Relaxed structures: amorphous Ti59W22Hf19 oxide

A learned potential made each cell by melting and quenching, and DFT then relaxed it at 0 K.

A cell of the glass, with its volume free (Hf6O69Ti18W7), relaxed in r2SCAN+rVV10:
100
Lattice="10.8769 0 0 0 10.8769 0 0 0 10.8769" pbc="T T T"
Ti 3.435 5.227 0.131
O 1.721 6.095 0.159
Hf 8.214 6.488 0.164
Ti 8.43 1.247 0.277
O 7.865 10.355 0.517
O 10.111 0.34 0.603
Ti 9.406 9.447 0.553
Ti 3.398 10.153 0.618
O 10.075 7.586 0.651
O 2.78 3.707 0.916
O 4.844 8.925 0.953
O 5.583 1.831 1.071
O 1.032 2.024 1.109
W 0.188 5.96 1.105
O 4.196 6.228 1.374
O 1.821 9.837 1.384
O 7.4 7.967 1.512
O 6.715 5.611 1.602
W 5.646 7.493 1.636
O 8.255 1.983 1.856
O 0.499 4.37 1.924
O 9.125 5.652 1.897
Hf 0.561 0.429 2.228
O 4.101 0.028 2.389
O 10.277 9.484 2.447
O 0.744 6.854 2.589
W 4.98 1.553 2.74
Ti 1.973 3.428 2.773
O 4.108 3.119 3.023
W 7.714 5.243 3.149
Ti 0.962 8.495 3.323
O 5.335 7.711 3.363
O 1.932 1.673 3.456
O 10.067 1.094 3.576
O 6.511 1.51 3.646
O 8.642 3.794 3.673
O 2.684 8.294 3.732
Ti 8.428 1.847 3.758
O 2.563 4.725 3.862
O 6.088 4.744 3.879
O 1.101 10.342 4.07
O 8.033 6.573 4.272
Ti 4.325 4.659 4.511
O 0.354 3.363 4.605
O 4.181 1.188 4.81
O 8.295 0.344 4.949
O 10.777 8.188 4.85
Hf 10.075 10.236 5.008
Hf 4.094 8.396 5.06
Ti 2.185 0.702 5.201
O 8.316 8.901 5.238
O 5.608 9.653 5.232
O 4.249 6.335 5.429
O 9.961 5.534 5.624
Ti 9.226 7.356 5.579
O 8.67 2.606 5.709
O 4.654 3.589 5.892
W 10.096 3.777 5.854
O 3.02 10.1 5.867
Ti 7.055 10.259 5.983
O 0.446 0.615 6.225
Ti 4.635 1.8 6.413
O 6.468 1.253 6.581
O 2.601 2.051 6.595
O 10.007 9.577 6.992
O 2.59 5.07 7.154
O 3.852 8.117 7.216
O 0.282 3.443 7.326
O 8.86 7.208 7.341
Ti 3.986 6.277 7.369
O 5.807 5.886 7.611
O 8.865 3.966 7.736
O 7.259 9.654 7.694
Hf 7.736 2.278 7.843
Ti 2.145 3.46 7.789
O 9.36 1.084 7.979
O 1.612 9.911 8.025
Ti 3.412 9.877 8.04
W 0.04 0.068 8.139
O 4.382 0.656 8.096
Ti 8.727 8.769 8.283
O 5.962 3.346 8.38
O 3.342 2.937 9.09
O 0.955 1.22 9.215
Ti 10.071 3.954 9.208
W 5.954 5.171 9.315
O 3.949 5.835 9.256
O 10.099 9.792 9.417
O 1.107 3.769 9.532
O 7.046 1.456 9.666
O 7.684 4.917 9.756
O 3.488 9.459 9.766
Hf 5.083 2.04 9.869
O 8.312 8.159 9.928
O 9.356 2.665 10.11
O 10.034 5.432 10.354
O 6.106 6.706 10.388
Ti 1.937 2.351 10.512
O 5.104 4.069 10.612
O 3.413 1.035 10.79

A cell of the glass, with its volume free (Hf6O71Ti19W7), relaxed in r2SCAN+rVV10:
103
Lattice="10.9726 0 0 0 10.9726 0 0 0 10.9726" pbc="T T T"
O 8.558 2.991 0.037
O 3.288 2.639 0.26
O 7.375 6.448 0.275
Hf 9.995 7.305 0.279
O 8.502 8.826 0.474
O 5.927 9.352 0.543
W 10.296 3.311 0.555
O 5.335 4.609 1.09
O 10.13 5.147 1.224
O 2.601 5.196 1.239
O 1.687 0.531 1.32
W 4.117 8.664 1.251
O 5.209 7.162 1.351
O 5.375 2.037 1.548
O 0.113 8.442 1.453
Ti 4.053 3.459 1.639
Hf 7.152 7.888 1.731
O 10.702 2.59 2.053
O 2.857 7.781 2.171
O 3.873 10.246 2.235
O 7.801 0.737 2.255
O 9.104 7.214 2.285
Ti 6.895 2.208 2.7
O 8.023 3.675 2.665
Ti 8.911 5.265 2.781
W 2.151 10.802 2.883
O 2.943 3.739 3.101
Hf 2.337 5.912 3.061
O 7.095 6.196 3.177
Ti 10.502 8.471 3.167
O 6.481 9.18 3.167
O 0.608 10.065 3.43
O 5.534 3.706 3.654
O 0.799 7.08 3.656
Ti 7.446 10.571 3.727
O 4.175 6.249 3.786
O 9.069 9.69 3.831
O 2.451 1.242 3.874
W 5.715 5.406 4.071
O 6.502 1.329 4.277
O 9.767 5.143 4.261
O 2.773 9.327 4.46
Ti 2.158 3.098 4.685
O 1.586 4.938 4.772
O 9.815 7.718 4.96
O 0.547 2.312 5.385
Hf 0.113 6.22 5.469
O 7.537 10.49 5.685
O 8.764 2.159 5.762
O 6.009 5.593 5.768
Ti 8.836 9.042 5.833
O 3.361 2.983 5.873
W 2.981 8.697 6.1
O 4.823 8.823 6.222
O 3.413 6.785 6.314
Hf 6.724 1.298 6.372
O 1.221 7.821 6.455
O 7.514 8.012 6.48
W 10.247 2.432 6.646
O 10.651 4.363 6.719
O 6.33 3.228 6.822
O 4.872 1.006 6.994
O 9.965 9.608 7.123
O 2.671 10.143 7.147
O 7.94 5.502 7.361
O 10.379 6.601 7.458
Ti 4.017 2.482 7.623
Ti 6.1 8.391 7.576
O 10.597 1.059 7.714
O 4.239 4.486 7.729
Ti 6.124 4.766 7.654
Ti 3.593 6.182 8.01
O 7.757 1.264 8.105
W 9.45 5.107 8.13
O 5.487 6.776 8.171
O 9.398 3.238 8.394
O 1.775 5.626 8.42
O 2.452 2.185 8.483
Ti 0.938 7.333 8.483
O 2.658 8.019 8.476
O 4.903 9.607 8.626
Ti 10.533 10.21 8.756
O 7.309 8.962 8.921
Ti 3.246 9.871 9.011
O 5.082 2.457 9.271
O 6.494 4.634 9.436
O 10.614 8.432 9.442
O 1.258 10.674 9.381
Ti 8.55 1.581 9.634
O 9.541 5.728 9.777
O 9.138 10.769 9.826
O 3.865 5.88 10.023
O 3.614 0.359 10.223
Hf 1.752 1.547 10.241
O 10.624 1.771 10.382
Ti 7.387 9.88 10.394
O 6.885 0.791 10.474
Ti 2.1 5.329 10.464
O 0.957 6.699 10.513
Ti 5.067 1.433 10.638
O 0.976 3.753 10.586
Ti 5.789 5.704 10.71
O 3.245 8.807 10.724

A cell of the glass, with its volume free (Hf6O71Ti19W7), relaxed in r2SCAN+rVV10:
103
Lattice="10.822 0 0 0 10.822 0 0 0 10.822" pbc="T T T"
O 8.406 1.873 0.187
O 2.4 5.632 0.364
O 3.693 7.98 0.725
O 1.57 0.456 0.923
Ti 8.443 9.369 0.868
O 6.009 1.95 1.096
O 2.469 3.103 1.114
O 8.67 6.033 1.098
Ti 1.833 7.604 1.114
O 9.741 10.6 1.336
W 4.392 2.71 1.497
O 4.804 4.367 1.646
O 7.184 10.593 1.613
O 7.085 8.13 1.786
Ti 1.767 4.719 1.984
O 0.099 4.354 2.066
O 1.365 9.07 2.063
O 9.491 8.359 2.264
Ti 8.403 1.275 2.366
O 8.71 3.009 2.552
O 1.38 6.531 2.647
Ti 8.322 6.858 2.581
Ti 10.692 9.716 2.798
O 4.808 10.496 2.903
Ti 6.267 9.386 2.968
O 4.084 2.124 3.18
O 6.97 5.721 3.471
O 2.628 4.317 3.568
O 9.568 0.366 3.721
O 7.225 1.292 3.675
O 9.648 6.103 3.73
O 5.085 7.996 3.652
O 0.61 2.515 3.798
Hf 9.917 3.934 3.787
O 1.24 10.618 4.204
O 7.388 9.438 4.327
Ti 4.184 0.375 4.441
O 0.089 8.448 4.428
Ti 0.504 6.62 4.492
O 5.557 3.587 4.725
Ti 3.582 3.563 4.821
Ti 0.178 1.245 4.875
O 2.425 7.346 4.878
W 6.434 5.117 5.086
O 4.358 5.621 5.068
O 3.517 9.526 5.1
O 0.41 4.861 5.175
W 4.267 7.493 5.166
Hf 7.902 0.358 5.302
O 9.477 2.408 5.332
Ti 1.658 9.179 5.283
O 3.228 1.751 5.377
O 5.65 0.396 5.474
O 8.198 4.553 5.471
O 6.294 6.929 5.679
O 9.765 10.777 6.206
O 2.566 3.902 6.406
O 0.997 1.401 6.594
O 7.329 1.964 6.61
O 0.585 6.886 6.554
Ti 8.646 3.226 6.76
O 4.458 7.866 6.924
O 1.311 9.48 7.032
Hf 0.947 4.911 7.149
O 6.191 4.86 7.133
O 4.825 2.589 7.315
O 7.246 10.33 7.3
Ti 5.678 0.758 7.377
Hf 2.803 1.97 7.451
Ti 10.799 0.085 7.646
O 7.964 7.669 7.581
O 4.016 0.285 7.677
O 10.237 3.744 7.696
Hf 6.146 6.869 7.804
Hf 0.87 7.895 8.421
Ti 5.97 3.426 8.47
O 2.064 6.086 8.465
Ti 8.088 9.193 8.484
O 10.081 9.32 8.495
O 9.699 1.28 8.59
O 7.944 3.323 8.658
O 10.171 6.419 8.749
O 1.683 0.843 8.958
O 2.357 3.475 8.953
O 2.85 8.797 9.046
O 6.183 1.494 9.129
O 6.082 8.501 9.056
O 7.301 5.819 9.338
O 4.506 6.631 9.331
O 4.865 4.131 9.617
Ti 3.154 5.094 9.61
W 9.377 2.669 9.781
W 4.337 8.457 9.923
W 8.89 6.184 10.014
O 7.758 10.281 10.089
O 9.514 4.455 10.34
O 8.683 8.018 10.317
O 0.249 2.504 10.517
O 0.822 7.767 10.499
W 1.953 1.653 10.603
O 4.981 10.109 10.587
Ti 6.318 0.528 10.685
O 3.834 1.671 10.663

A cell of the glass, with its volume free (Hf6O69Ti18W7), relaxed in r2SCAN+rVV10:
100
Lattice="11.0852 0 0 0 11.0852 0 0 0 11.0852" pbc="T T T"
O 8.795 2.522 0.146
W 7.024 3.169 0.184
O 4.295 6.064 0.356
O 0.115 9.173 0.423
O 0.798 2.233 0.58
O 7.307 4.747 0.762
O 8.507 8.491 0.897
Ti 10.118 1.618 1.05
Ti 2.557 6.136 1.027
O 5.366 10.34 1.108
O 2.478 4.178 1.184
O 2.46 8.039 1.444
O 3.415 1.665 1.535
O 6.507 2.025 1.578
O 9.601 10.996 1.668
O 0.82 6.099 1.969
Ti 4.467 0.286 2.294
O 8.902 2.432 2.546
Hf 1.827 2.587 2.504
W 8.215 8.048 2.59
O 7.289 6.508 2.775
O 0.011 1.591 2.887
O 9.8 7.306 3.039
O 6.593 8.994 3.038
O 3.398 10.218 2.97
O 3.219 6.366 3.24
Ti 7.25 1.922 3.281
O 0.649 4.008 3.444
Hf 2.377 8.495 3.443
O 0.746 9.59 3.415
O 9.275 4.868 3.454
Ti 11.046 5.948 3.468
Hf 10.339 10.766 3.548
O 5.865 0.525 3.622
O 3.4 3.575 3.733
Ti 10.069 3.244 3.756
O 8.798 9.375 3.897
O 7.011 3.399 4.163
Ti 7.479 5.232 4.161
O 8.37 0.627 4.286
O 2.08 1.334 4.317
Ti 7.015 10.21 4.305
W 3.765 5.145 4.456
O 5.492 5.384 4.46
O 1.087 7.095 4.524
O 3.55 8.607 5.12
O 10.74 0.474 5.419
O 9.614 2.882 5.464
O 10.695 5.309 5.583
O 7.787 6.016 5.664
O 6.586 9.492 5.865
W 1.483 1.078 5.984
Ti 8.958 1.161 6.178
O 3.22 5.161 6.192
O 7.073 1.272 6.275
Ti 0.471 6.761 6.305
O 0.937 2.725 6.378
O 1.517 10.089 6.359
O 10.455 8.105 6.667
Ti 2.941 8.971 6.737
O 3.041 1.104 6.873
O 6.566 4.121 6.949
O 9.015 10.519 6.975
O 2.104 7.404 7.103
Hf 10.479 3.962 7.217
Ti 7.543 9.413 7.425
O 8.829 2.283 7.643
W 6.809 2.532 7.645
Ti 7.537 5.874 7.623
O 0.839 5.405 7.739
Hf 10.854 9.753 7.706
O 7.63 7.695 7.819
O 5.14 1.912 7.93
O 0.453 0.619 7.975
O 9.061 5.129 8.017
O 3.867 9.98 8.01
Ti 2.682 5.623 8.057
Ti 3.864 0.605 8.533
O 4.017 6.819 8.644
O 6.564 10.294 8.607
O 0.044 3.12 8.987
O 1.082 8.942 9.019
O 2.997 4.309 9.223
O 6.475 5.677 9.162
O 9.524 9.412 9.267
O 7.136 2.887 9.395
O 2.539 1.528 9.583
Ti 0.588 1.595 9.559
Ti 5.207 6.65 9.966
O 4.992 0.553 10.056
O 5.822 8.402 10.355
O 10.37 0.552 10.481
O 1.897 6.773 10.471
W 6.061 10.205 10.487
W 1.669 8.653 10.738
O 2.904 9.872 10.702
Hf 3.28 3.054 10.8
O 5.172 3.306 10.886
Ti 9.53 9.958 10.949
O 7.699 10.742 10.91

A cell of the glass, with its volume free (Hf6O71Ti19W7), relaxed in r2SCAN+rVV10:
103
Lattice="10.6961 0 0 0 10.6961 0 0 0 10.6961" pbc="T T T"
O 10.481 1.131 0.145
O 1.346 4.946 0.18
O 4.213 2.772 0.253
O 7.28 9.663 0.269
O 4.287 9 0.379
Ti 8.725 0.533 0.501
O 4.271 5.404 0.516
Ti 0.856 10.183 0.611
O 2.289 0.92 0.719
Hf 1.075 2.832 0.71
O 9.706 9.655 0.9
W 4.064 7.181 0.954
O 8.916 4.506 1.082
O 10.236 7.114 1.164
Hf 8.326 8.221 1.411
O 6.3 3.754 1.888
O 2.546 6.977 1.873
O 8.251 1.313 2.059
O 7.645 6.487 2.113
O 1.339 9.181 2.112
O 5.389 1.118 2.162
O 10.638 2.52 2.319
Hf 4.392 3.119 2.299
O 2.335 3.464 2.363
W 7.714 4.699 2.438
O 5.149 7.243 2.387
Ti 0.466 7.484 2.682
O 6.95 9.324 2.727
O 3.94 9.508 3.037
W 5.535 10.33 3.114
O 4.229 4.93 3.194
O 0.683 5.793 3.203
O 9.369 8.136 3.378
O 1.914 0.782 3.455
W 9.446 1.695 3.471
Ti 2.409 5.222 3.54
O 8.628 3.663 3.584
O 9.912 10.675 3.582
Ti 2.198 9.78 3.738
O 4.043 2.271 4.126
O 6.643 5.467 4.097
Ti 5.042 6.571 4.251
O 3.097 6.854 4.435
O 0.842 8.484 4.444
Ti 2.035 2.296 4.524
O 5.66 0.143 4.819
O 0.132 2.218 4.858
O 8.456 1.564 5.038
O 2.321 4.171 5.047
W 9.566 9.017 5.096
O 5.489 8.05 5.206
O 7.9 9.514 5.55
O 2.73 9.653 5.529
O 6.36 3.004 5.605
Ti 4.929 1.993 5.774
O 4.821 5.445 5.813
Ti 6.813 4.781 5.874
O 8.528 5.226 5.936
O 0.973 6.269 5.879
Ti 2.09 7.637 5.934
O 2.421 1.445 6.025
O 10.46 10.405 6.035
O 9.662 7.688 6.248
Ti 9.705 1.741 6.409
Hf 6.063 9.342 6.646
O 3.999 3.147 6.849
Ti 3.386 4.793 6.769
O 10.088 3.467 7.008
Hf 10.171 5.597 6.993
Ti 1.642 10.685 6.964
O 5.47 0.703 7.088
O 3.013 6.941 7.371
O 1.459 8.841 7.424
O 8.118 1.71 7.525
O 1.554 4.521 7.736
O 6.462 5.241 7.663
O 7.017 7.741 7.702
O 0.356 1.251 7.761
O 4.636 8.961 8.185
Ti 0.663 2.996 8.4
O 2.766 0.098 8.453
W 6.696 1.3 8.539
O 6.996 10.095 8.462
O 8.83 5.55 8.613
O 5.698 2.801 8.732
O 3.8 4.881 8.715
Ti 2.852 8.626 8.666
O 0.46 6.405 8.87
W 7.12 6.42 8.95
Ti 2.091 5.652 9.356
O 2.123 2.533 9.493
O 5.117 0.476 9.811
O 10.4 3.541 9.81
Ti 5.017 4.165 9.894
O 2.942 7.203 9.907
Ti 5.789 9.33 9.891
Ti 3.384 1.198 9.978
O 1.493 9.281 10.01
O 7.643 1.504 10.098
O 6.6 4.987 10.131
O 5.821 7.392 10.052
O 8.374 7.144 10.295
Hf 9.929 5.673 10.399

A cell of the glass, with its volume free (Hf6O71Ti19W7), relaxed in r2SCAN+rVV10:
103
Lattice="10.7221 0 0 0 10.7221 0 0 0 10.7221" pbc="T T T"
O 5.901 1.279 0.057
O 10.309 1.125 0.179
W 1.329 0.296 0.317
O 0.297 6.566 0.348
Ti 9.321 7.084 0.314
O 4.201 3.234 0.387
O 2.086 9.046 0.514
O 10.595 3.805 0.641
O 6.953 7.464 0.673
O 8.424 5.327 0.889
O 7.84 10.325 1.211
Ti 6.431 9.172 1.296
O 10.601 9.854 1.315
W 6.464 5.791 1.368
O 2.376 6.711 1.536
O 4.408 9.258 1.532
O 6.312 3.797 1.566
Hf 1.321 4.855 1.818
O 1.954 0.73 1.966
O 4.869 6.046 2.102
O 9.332 7.764 2.179
Ti 2.767 8.304 2.23
O 7.3 6.136 2.94
O 0.785 3.064 2.971
O 6.498 8.726 2.999
Ti 10.365 9.283 3.07
O 2.841 4.618 3.197
O 0.025 5.558 3.174
O 1.426 9.06 3.186
Ti 6.349 3.019 3.281
O 5.106 1.776 3.423
O 7.878 2.14 3.448
Ti 9.176 6.529 3.607
Ti 1.386 1.426 3.671
O 3.53 7.504 3.798
O 10.551 0.492 3.863
Ti 4.048 5.628 3.91
O 5.582 4.552 4.229
O 8.71 4.841 4.383
O 8.764 9.611 4.422
O 10.409 7.759 4.519
Hf 10.588 3.981 4.631
O 2.892 0.839 4.679
O 6.629 0.193 4.913
Ti 4.796 0.642 4.868
Hf 8.59 0.924 4.868
Hf 6.697 8.828 4.91
O 8.108 7.194 5.165
O 4.654 9.434 5.166
O 1.309 2.544 5.33
O 5.598 7.044 5.253
O 9.483 2.659 5.611
Hf 6.982 5.449 5.563
O 3.065 6.078 5.704
W 3.677 7.901 5.792
O 6.819 3.254 5.948
Ti 9.483 8.419 5.972
O 2.164 8.796 6.126
O 0.529 5.009 6.215
O 3.632 3.765 6.321
O 4.651 1.615 6.376
Ti 2.699 2.102 6.416
O 10.521 9.9 6.635
O 7.779 9.069 6.823
O 8.197 1.103 6.866
O 8.473 4.951 6.922
Ti 8.334 2.823 7.202
Ti 5.38 3.323 7.151
Ti 2.254 4.942 7.203
O 5.731 5.219 7.286
O 9.962 7.357 7.332
O 2.277 0.452 7.406
O 4.281 7.686 7.43
Ti 10.011 5.611 7.699
W 1.234 9.765 7.742
O 5.544 10.245 7.694
O 2.008 3.18 7.95
W 6.866 9.47 8.443
O 6.801 2.965 8.488
O 1.012 5.695 8.52
O 9.632 3.412 8.621
O 3.419 5.507 8.587
O 6.565 7.594 8.639
O 1.888 8.302 8.606
O 4.516 2.858 8.827
Ti 5.217 6.36 8.785
O 7.996 10.695 9.201
O 0.425 10.309 9.278
O 9.148 5.768 9.43
Ti 2.846 3.289 9.793
O 2.997 0.093 9.979
Hf 2.104 6.712 9.989
O 4.053 7.473 10.044
O 9.16 8.579 10.107
O 5.951 5.237 10.192
O 5.81 9.504 10.155
W 5.858 2.909 10.311
W 9.207 4.057 10.326
Ti 3.949 9.339 10.443
O 1.766 2.053 10.467
O 7.887 2.919 10.698
O 2.205 4.754 10.701
Ti 9.152 10.402 10.69
